Relaxed structures from a DFT study of interstitial N at the Frank partial of interstitial type in Si (Fd-3m)

They can include metastable forms and reference structures, such as a clean host or a free molecule. Learned potentials proposed many of the starting structures, and made any amorphous part.

The defect in the dipole's cell (NSi624, charge -1), relaxed in r2SCAN:
625
Lattice="20.0514 -20.3168 -0.0005 20.2121 20.3168 -0.0013 0 0 15.3992" pbc="T T T"
Si 25.355 -12.388 0.015
Si 25.37 -10.045 0.044
Si 18.642 -9.764 0.019
Si 14.108 -9.174 0.011
Si 20.89 -9.013 0.032
Si 14.128 -6.779 0.043
Si 32.264 -3.924 0.021
Si 32.55 -1.64 0.014
Si 23.321 5.909 0.041
Si 25.557 6.783 0.019
Si 18.794 9.019 0.03
Si 21.043 9.769 0.009
Si 14.319 10.06 0.05
Si 14.332 12.404 0.023
Si 27.653 -9.512 0.08
Si 27.65 -7.13 0.083
Si 20.914 -6.663 0.061
Si 29.913 -6.548 0.076
Si 23.191 -5.973 0.071
Si 16.361 -5.903 0.06
Si 29.935 -4.154 0.089
Si 23.23 -3.6 0.094
Si 16.376 -3.522 0.104
Si 25.511 -2.893 0.109
Si 11.796 -2.814 0.117
Si 18.653 -2.74 0.103
Si 20.963 0.375 0.138
Si 21.024 2.748 0.092
Si 27.84 2.804 0.06
Si 23.302 3.528 0.077
Si 16.446 3.604 0.118
Si 16.49 5.98 0.083
Si 9.774 6.568 0.119
Si 18.769 6.668 0.06
Si 12.038 7.149 0.102
Si 12.034 9.532 0.081
Si 25.406 -0.48 0.156
Si 18.694 -0.367 0.157
Si 27.61 0.296 0.22
Si 14.16 2.895 0.152
Si 9.756 4.171 0.17
Si 14.17 0.473 0.264
Si 11.911 -0.294 0.421
Si 30.755 -0.162 0.376
Si 8.304 -1.34 1.485
Si 6.017 -1.136 1.616
Si 5.957 1.125 1.672
Si 19.751 -19.147 1.781
Si 6.386 -4.771 1.848
Si 8.503 -3.638 1.845
Si 35.915 -1.959 1.831
Si 33.809 1.149 1.794
Si 31.565 1.43 1.847
Si 3.848 1.957 1.761
Si 37.816 1.977 1.774
Si 22.132 16.007 1.847
Si 22.088 18.35 1.754
Si 19.94 19.158 1.784
Si 24.117 -16.059 1.882
Si 17.556 -15.997 1.866
Si 19.751 -15.205 1.875
Si 13.088 -13.198 1.891
Si 26.441 -13.246 1.94
Si 19.752 -12.873 1.909
Si 15.268 -12.226 1.906
Si 21.986 -12.143 1.923
Si 15.273 -9.872 1.934
Si 10.804 -9.582 1.9
Si 17.5 -9.016 1.948
Si 10.852 -7.202 1.892
Si 33.344 -4.749 1.941
Si 35.637 -4.253 1.896
Si 33.828 -1.116 1.853
Si 31.204 3.703 1.887
Si 6.36 4.744 1.902
Si 33.322 4.8 1.874
Si 26.711 6.038 1.946
Si 28.836 7.2 1.891
Si 22.191 9.028 1.936
Si 28.883 9.58 1.891
Si 24.419 9.885 1.916
Si 17.703 12.154 1.922
Si 24.429 12.242 1.888
Si 19.938 12.883 1.901
Si 26.612 13.22 1.869
Si 19.938 15.215 1.869
Si 28.737 -10.43 2.01
Si 22.008 -9.807 1.955
Si 24.282 -9.177 1.97
Si 30.997 -7.478 2.001
Si 24.305 -6.815 1.993
Si 17.516 -6.655 1.981
Si 26.583 -6.19 2.007
Si 12.973 -6.036 1.971
Si 19.778 -5.88 1.991
Si 26.629 -3.785 2.028
Si 12.963 -3.597 2.031
Si 19.81 -3.517 2.023
Si 28.905 -3.15 2.026
Si 22.097 -2.785 2.027
Si 15.223 -2.738 2.038
Si 28.988 -0.712 1.997
Si 24.457 2.744 2.004
Si 17.589 2.797 2.045
Si 19.877 3.527 2.019
Si 26.717 3.603 1.987
Si 19.91 5.891 1.986
Si 13.103 6.211 2.03
Si 22.173 6.666 1.965
Si 15.383 6.828 2.005
Si 8.692 7.506 2.028
Si 15.406 9.192 1.976
Si 17.681 9.819 1.953
Si 10.951 10.458 2.005
Si 13.257 13.249 1.96
Si 22.106 -0.409 2.063
Si 24.362 0.349 2.094
Si 17.564 0.421 2.097
Si 10.787 3.16 2.129
Si 13.065 3.803 2.068
Si 15.299 -0.341 2.161
Si 10.87 0.721 2.422
Si 8.824 -0.067 3.348
Si 5.036 -1.927 3.563
Si 30.911 0.106 3.646
Si 7.149 1.596 3.596
Si 20.764 -18.343 3.714
Si 2.882 -1.159 3.672
Si 2.849 1.155 3.687
Si 36.902 1.172 3.735
Si 34.774 1.959 3.703
Si 18.971 18.35 3.737
Si 20.83 -15.999 3.797
Si 23.047 -15.26 3.81
Si 16.478 -15.219 3.801
Si 16.439 -12.899 3.829
Si 23.078 -12.946 3.845
Si 18.649 -12.093 3.839
Si 11.953 -10.234 3.828
Si 9.704 -6.545 3.807
Si 5.182 -4.217 3.764
Si 9.725 -4.154 3.792
Si 32.266 -3.843 3.844
Si 32.599 -1.55 3.751
Si 36.897 -1.143 3.75
Si 7.44 3.883 3.824
Si 29.968 4.186 3.814
Si 34.527 4.244 3.796
Si 29.983 6.567 3.819
Si 32.123 7.721 3.816
Si 25.576 9.175 3.843
Si 27.736 10.244 3.816
Si 21.048 12.11 3.828
Si 27.781 12.609 3.798
Si 23.261 12.919 3.809
Si 16.618 12.955 3.85
Si 23.227 15.241 3.776
Si 16.654 15.268 3.821
Si 18.87 16.009 3.797
Si 25.357 -12.385 3.865
Si 25.373 -10.04 3.893
Si 18.652 -9.752 3.87
Si 27.657 -9.505 3.93
Si 14.113 -9.165 3.861
Si 20.899 -9.002 3.883
Si 27.658 -7.12 3.931
Si 14.131 -6.774 3.893
Si 20.926 -6.651 3.912
Si 29.922 -6.529 3.933
Si 23.205 -5.958 3.92
Si 16.365 -5.899 3.91
Si 29.942 -4.127 3.946
Si 23.259 -3.579 3.944
Si 21.031 2.748 3.945
Si 27.922 2.806 3.891
Si 23.31 3.527 3.927
Si 23.324 5.908 3.892
Si 16.489 5.98 3.932
Si 18.769 6.669 3.909
Si 25.558 6.783 3.869
Si 18.794 9.02 3.88
Si 12.033 9.533 3.929
Si 21.043 9.77 3.858
Si 14.321 10.052 3.904
Si 14.339 12.392 3.88
Si 16.379 -3.519 3.954
Si 25.544 -2.856 3.951
Si 11.795 -2.814 3.967
Si 18.657 -2.738 3.953
Si 18.707 -0.366 4.012
Si 25.587 -0.427 3.986
Si 27.95 0.266 3.979
Si 20.983 0.375 3.994
Si 14.159 2.895 4.001
Si 16.445 3.604 3.967
Si 9.753 4.17 4.019
Si 9.772 6.567 3.969
Si 12.036 7.15 3.951
Si 14.168 0.473 4.113
Si 11.909 -0.295 4.269
Si 8.296 -1.34 5.335
Si 6.008 -1.137 5.469
Si 5.947 1.125 5.528
Si 31.564 1.411 5.48
Si 33.817 1.164 5.611
Si 3.836 1.955 5.621
Si 22.109 18.348 5.62
Si 19.794 -19.146 5.659
Si 24.114 -16.061 5.734
Si 17.571 -15.989 5.724
Si 19.762 -15.198 5.731
Si 13.091 -13.196 5.74
Si 10.853 -7.198 5.742
Si 6.384 -4.77 5.698
Si 35.635 -4.248 5.743
Si 8.502 -3.637 5.694
Si 35.896 -1.952 5.672
Si 33.805 -1.1 5.659
Si 37.872 1.987 5.669
Si 31.213 3.686 5.717
Si 33.324 4.801 5.725
Si 28.831 7.22 5.742
Si 28.881 9.595 5.744
Si 24.427 12.245 5.737
Si 26.611 13.221 5.719
Si 19.943 15.212 5.724
Si 22.137 16.006 5.701
Si 19.969 19.159 5.659
Si 26.439 -13.247 5.79
Si 19.759 -12.867 5.762
Si 15.271 -12.224 5.757
Si 21.992 -12.138 5.774
Si 15.275 -9.869 5.784
Si 22.013 -9.802 5.805
Si 10.805 -9.576 5.75
Si 24.288 -9.171 5.82
Si 17.502 -9.014 5.798
Si 24.313 -6.806 5.842
Si 17.519 -6.653 5.831
Si 12.973 -6.033 5.821
Si 19.782 -5.877 5.84
Si 33.336 -4.727 5.76
Si 24.478 2.742 5.846
Si 26.744 3.586 5.814
Si 6.358 4.743 5.752
Si 19.91 5.893 5.835
Si 26.721 6.032 5.789
Si 22.172 6.668 5.813
Si 22.19 9.03 5.785
Si 15.407 9.187 5.828
Si 17.682 9.818 5.805
Si 24.418 9.888 5.764
Si 17.706 12.152 5.776
Si 19.941 12.881 5.754
Si 13.253 13.264 5.797
Si 28.738 -10.43 5.859
Si 30.998 -7.477 5.851
Si 26.592 -6.18 5.856
Si 26.639 -3.768 5.872
Si 12.963 -3.596 5.881
Si 19.816 -3.513 5.871
Si 28.921 -3.127 5.901
Si 22.106 -2.784 5.871
Si 15.223 -2.737 5.886
Si 22.153 -0.409 5.909
Si 24.434 0.345 5.909
Si 17.562 0.421 5.942
Si 17.588 2.798 5.893
Si 19.876 3.529 5.865
Si 13.064 3.803 5.917
Si 13.102 6.212 5.879
Si 15.384 6.826 5.856
Si 8.691 7.506 5.878
Si 10.952 10.458 5.855
Si 15.298 -0.341 6.008
Si 10.786 3.16 5.978
Si 28.915 -0.682 6.056
Si 10.871 0.721 6.269
Si 8.827 -0.068 7.194
Si 30.885 0.086 7.228
Si 5.04 -1.928 7.423
Si 7.155 1.596 7.442
Si 32.555 -1.574 7.541
Si 2.886 -1.159 7.541
Si 34.742 1.955 7.549
Si 20.766 -18.343 7.601
Si 5.184 -4.219 7.617
Si 9.725 -4.154 7.641
Si 36.876 -1.144 7.596
Si 2.851 1.155 7.559
Si 36.876 1.169 7.587
Si 29.964 4.177 7.644
Si 34.522 4.243 7.648
Si 27.78 12.613 7.649
Si 23.228 15.24 7.631
Si 18.867 16.01 7.647
Si 18.955 18.352 7.589
Si 20.831 -16 7.655
Si 23.047 -15.26 7.664
Si 16.475 -15.222 7.655
Si 16.436 -12.901 7.68
Si 23.078 -12.946 7.697
Si 25.357 -12.386 7.716
Si 18.647 -12.095 7.69
Si 11.952 -10.236 7.677
Si 25.372 -10.042 7.743
Si 18.65 -9.755 7.72
Si 14.113 -9.167 7.711
Si 20.898 -9.005 7.732
Si 14.131 -6.774 7.743
Si 9.704 -6.544 7.657
Si 32.256 -3.866 7.68
Si 7.442 3.884 7.672
Si 23.323 5.908 7.736
Si 29.98 6.562 7.657
Si 25.557 6.782 7.708
Si 32.12 7.718 7.663
Si 18.794 9.02 7.731
Si 25.575 9.176 7.688
Si 21.043 9.769 7.709
Si 14.319 10.058 7.749
Si 27.734 10.25 7.667
Si 21.05 12.11 7.681
Si 14.335 12.401 7.721
Si 23.262 12.919 7.662
Si 16.616 12.958 7.699
Si 16.649 15.272 7.67
Si 27.655 -9.508 7.779
Si 27.652 -7.125 7.781
Si 20.923 -6.654 7.761
Si 29.917 -6.543 7.788
Si 23.202 -5.964 7.77
Si 16.365 -5.899 7.76
Si 29.937 -4.145 7.807
Si 23.247 -3.588 7.795
Si 16.379 -3.519 7.803
Si 25.534 -2.878 7.805
Si 11.795 -2.813 7.816
Si 18.657 -2.738 7.8
Si 20.985 0.375 7.824
Si 21.031 2.748 7.787
Si 27.9 2.821 7.757
Si 14.158 2.896 7.849
Si 23.31 3.527 7.763
Si 16.445 3.604 7.817
Si 16.49 5.979 7.783
Si 9.773 6.568 7.818
Si 18.768 6.669 7.759
Si 12.037 7.15 7.8
Si 12.033 9.533 7.779
Si 25.537 -0.456 7.874
Si 18.708 -0.366 7.852
Si 27.816 0.293 7.932
Si 9.754 4.17 7.869
Si 14.167 0.473 7.96
Si 11.909 -0.294 8.117
Si 8.31 -1.34 9.185
Si 31.407 1.359 9.19
Si 6.024 -1.137 9.32
Si 5.965 1.125 9.379
Si 33.686 1.151 9.405
Si 19.742 -19.148 9.527
Si 8.505 -3.638 9.545
Si 35.844 -1.942 9.508
Si 33.733 -1.11 9.483
Si 3.859 1.958 9.473
Si 37.803 1.974 9.546
Si 31.183 3.652 9.549
Si 22.086 18.35 9.477
Si 19.937 19.157 9.52
Si 24.119 -16.058 9.585
Si 17.556 -15.999 9.58
Si 19.751 -15.205 9.584
Si 13.077 -13.213 9.588
Si 26.441 -13.246 9.64
Si 19.75 -12.874 9.614
Si 15.26 -12.235 9.606
Si 21.985 -12.144 9.625
Si 15.269 -9.877 9.633
Si 10.804 -9.579 9.599
Si 17.497 -9.02 9.648
Si 10.851 -7.2 9.592
Si 6.388 -4.772 9.55
Si 33.331 -4.733 9.607
Si 35.626 -4.245 9.59
Si 6.362 4.745 9.602
Si 33.304 4.778 9.574
Si 26.708 6.049 9.636
Si 28.831 7.213 9.587
Si 22.191 9.028 9.635
Si 28.88 9.59 9.591
Si 24.42 9.884 9.613
Si 17.703 12.155 9.626
Si 24.43 12.242 9.587
Si 19.938 12.883 9.605
Si 26.613 13.219 9.572
Si 13.25 13.26 9.644
Si 19.938 15.215 9.575
Si 22.132 16.007 9.552
Si 28.737 -10.43 9.709
Si 22.006 -9.808 9.655
Si 24.281 -9.179 9.67
Si 30.995 -7.483 9.704
Si 24.302 -6.816 9.693
Si 17.515 -6.658 9.681
Si 26.582 -6.198 9.71
Si 12.972 -6.035 9.671
Si 19.777 -5.882 9.689
Si 26.616 -3.792 9.726
Si 12.963 -3.597 9.73
Si 19.809 -3.518 9.721
Si 22.096 -2.787 9.722
Si 15.222 -2.738 9.735
Si 24.454 2.75 9.695
Si 17.588 2.797 9.741
Si 19.876 3.527 9.711
Si 26.712 3.615 9.663
Si 19.91 5.891 9.683
Si 13.103 6.211 9.728
Si 22.173 6.666 9.661
Si 15.383 6.829 9.705
Si 8.692 7.506 9.728
Si 15.406 9.192 9.676
Si 17.681 9.82 9.654
Si 10.951 10.454 9.706
Si 28.894 -3.152 9.76
Si 22.11 -0.409 9.754
Si 17.559 0.42 9.785
Si 24.372 0.352 9.766
Si 10.788 3.161 9.828
Si 13.066 3.803 9.766
Si 15.295 -0.342 9.854
Si 28.79 -0.708 9.963
Si 10.876 0.722 10.12
Si 8.835 -0.07 11.047
Si 30.805 0.052 10.988
Si 5.047 -1.929 11.267
Si 7.165 1.596 11.296
Si 20.776 -18.343 11.434
Si 32.489 -1.588 11.378
Si 2.895 -1.159 11.381
Si 2.86 1.154 11.398
Si 36.73 1.166 11.443
Si 34.54 1.9 11.422
Si 18.896 18.358 11.443
Si 20.833 -16 11.502
Si 23.048 -15.26 11.512
Si 16.445 -15.245 11.505
Si 16.416 -12.92 11.53
Si 23.077 -12.947 11.546
Si 18.631 -12.107 11.54
Si 11.949 -10.24 11.526
Si 9.704 -6.546 11.508
Si 5.184 -4.219 11.466
Si 9.727 -4.155 11.492
Si 32.242 -3.883 11.526
Si 36.796 -1.147 11.458
Si 7.445 3.885 11.523
Si 29.95 4.156 11.489
Si 34.484 4.206 11.504
Si 29.979 6.549 11.501
Si 32.113 7.712 11.511
Si 25.574 9.177 11.541
Si 27.737 10.241 11.52
Si 21.049 12.109 11.529
Si 27.783 12.606 11.501
Si 23.263 12.916 11.51
Si 16.611 12.962 11.549
Si 23.228 15.238 11.478
Si 16.641 15.277 11.52
Si 18.856 16.013 11.496
Si 25.356 -12.388 11.566
Si 25.37 -10.045 11.594
Si 18.641 -9.765 11.571
Si 27.653 -9.512 11.631
Si 14.109 -9.171 11.56
Si 20.89 -9.013 11.583
Si 27.648 -7.13 11.635
Si 14.128 -6.778 11.592
Si 20.915 -6.662 11.612
Si 29.911 -6.549 11.639
Si 23.194 -5.971 11.622
Si 16.361 -5.903 11.609
Si 23.234 -3.596 11.647
Si 18.651 -2.741 11.65
Si 21.023 2.748 11.639
Si 27.857 2.84 11.595
Si 23.301 3.53 11.62
Si 23.319 5.91 11.589
Si 16.49 5.98 11.632
Si 18.769 6.668 11.608
Si 25.554 6.786 11.564
Si 12.038 7.148 11.65
Si 18.794 9.019 11.579
Si 12.034 9.529 11.628
Si 21.043 9.768 11.558
Si 14.319 10.059 11.599
Si 14.332 12.402 11.572
Si 29.924 -4.153 11.667
Si 16.375 -3.522 11.652
Si 25.519 -2.886 11.659
Si 11.796 -2.814 11.666
Si 25.457 -0.466 11.718
Si 18.69 -0.368 11.699
Si 20.957 0.376 11.673
Si 14.159 2.896 11.699
Si 16.445 3.604 11.666
Si 9.756 4.171 11.719
Si 9.774 6.568 11.668
Si 27.689 0.331 11.757
Si 14.169 0.473 11.81
Si 11.912 -0.294 11.968
Si 8.31 -1.341 13.036
Si 31.158 1.23 13.053
Si 6.023 -1.137 13.168
Si 5.966 1.125 13.226
Si 19.742 -19.149 13.341
Si 33.484 1.109 13.33
Si 3.859 1.957 13.317
Si 37.801 1.971 13.341
Si 22.092 18.347 13.309
Si 19.946 19.157 13.341
Si 24.119 -16.059 13.433
Si 17.556 -16.002 13.42
Si 19.75 -15.205 13.428
Si 10.804 -9.583 13.45
Si 10.852 -7.203 13.443
Si 6.387 -4.772 13.399
Si 35.617 -4.243 13.442
Si 8.505 -3.638 13.395
Si 35.747 -1.932 13.376
Si 33.597 -1.141 13.384
Si 31.129 3.572 13.404
Si 33.259 4.744 13.421
Si 33.267 7.079 13.437
Si 28.838 7.194 13.442
Si 28.885 9.576 13.445
Si 24.429 12.242 13.438
Si 26.612 13.219 13.42
Si 19.936 15.215 13.42
Si 22.131 16.005 13.397
Si 26.44 -13.248 13.49
Si 19.75 -12.874 13.46
Si 15.242 -12.25 13.455
Si 21.986 -12.142 13.473
Si 15.261 -9.889 13.483
Si 22.009 -9.805 13.504
Si 24.285 -9.173 13.52
Si 17.489 -9.027 13.498
Si 24.31 -6.807 13.543
Si 17.509 -6.664 13.53
Si 12.972 -6.036 13.521
Si 19.77 -5.887 13.539
Si 33.327 -4.733 13.464
Si 24.446 2.745 13.549
Si 26.707 3.611 13.529
Si 6.362 4.743 13.452
Si 19.909 5.891 13.535
Si 26.707 6.044 13.49
Si 22.172 6.666 13.514
Si 22.19 9.028 13.485
Si 15.406 9.192 13.526
Si 17.682 9.819 13.502
Si 24.419 9.885 13.465
Si 17.703 12.154 13.472
Si 19.937 12.883 13.451
Si 13.244 13.259 13.495
Si 28.736 -10.435 13.56
Si 30.993 -7.494 13.551
Si 26.592 -6.178 13.56
Si 26.64 -3.763 13.579
Si 12.962 -3.598 13.581
Si 19.8 -3.523 13.57
Si 28.923 -3.071 13.593
Si 22.085 -2.791 13.573
Si 15.222 -2.738 13.586
Si 22.075 -0.413 13.6
Si 24.323 0.347 13.618
Si 17.558 0.42 13.64
Si 17.587 2.797 13.592
Si 19.874 3.528 13.565
Si 13.067 3.803 13.617
Si 13.104 6.212 13.579
Si 15.384 6.829 13.555
Si 8.691 7.503 13.578
Si 10.951 10.447 13.554
Si 28.724 -0.565 13.722
Si 15.296 -0.341 13.707
Si 10.789 3.161 13.678
Si 10.876 0.722 13.97
N 30.229 0.239 14.145
Si 8.834 -0.069 14.897
Si 5.041 -1.928 15.113
Si 7.163 1.596 15.145
Si 2.887 -1.159 15.222
Si 2.85 1.154 15.236
Si 36.779 1.168 15.247
Si 34.609 1.922 15.201
Si 20.765 -18.344 15.262
Si 20.83 -16.001 15.347
Si 16.452 -15.239 15.344
Si 5.183 -4.218 15.314
Si 9.726 -4.155 15.342
Si 36.828 -1.146 15.268
Si 34.492 4.219 15.333
Si 27.782 12.606 15.349
Si 23.227 15.239 15.326
Si 18.859 16.013 15.341
Si 18.92 18.356 15.261
Si 23.046 -15.261 15.36
Si 16.421 -12.916 15.374
Si 23.076 -12.947 15.395
Si 18.635 -12.105 15.386
Si 11.947 -10.247 15.377
Si 9.704 -6.546 15.357
Si 7.444 3.885 15.373
Si 29.945 4.11 15.364
Si 29.978 6.517 15.363
Si 32.109 7.701 15.367
Si 25.575 9.174 15.392
Si 27.737 10.241 15.367
Si 21.049 12.11 15.378
Si 23.262 12.917 15.36
Si 16.613 12.959 15.395
Si 16.644 15.273 15.365
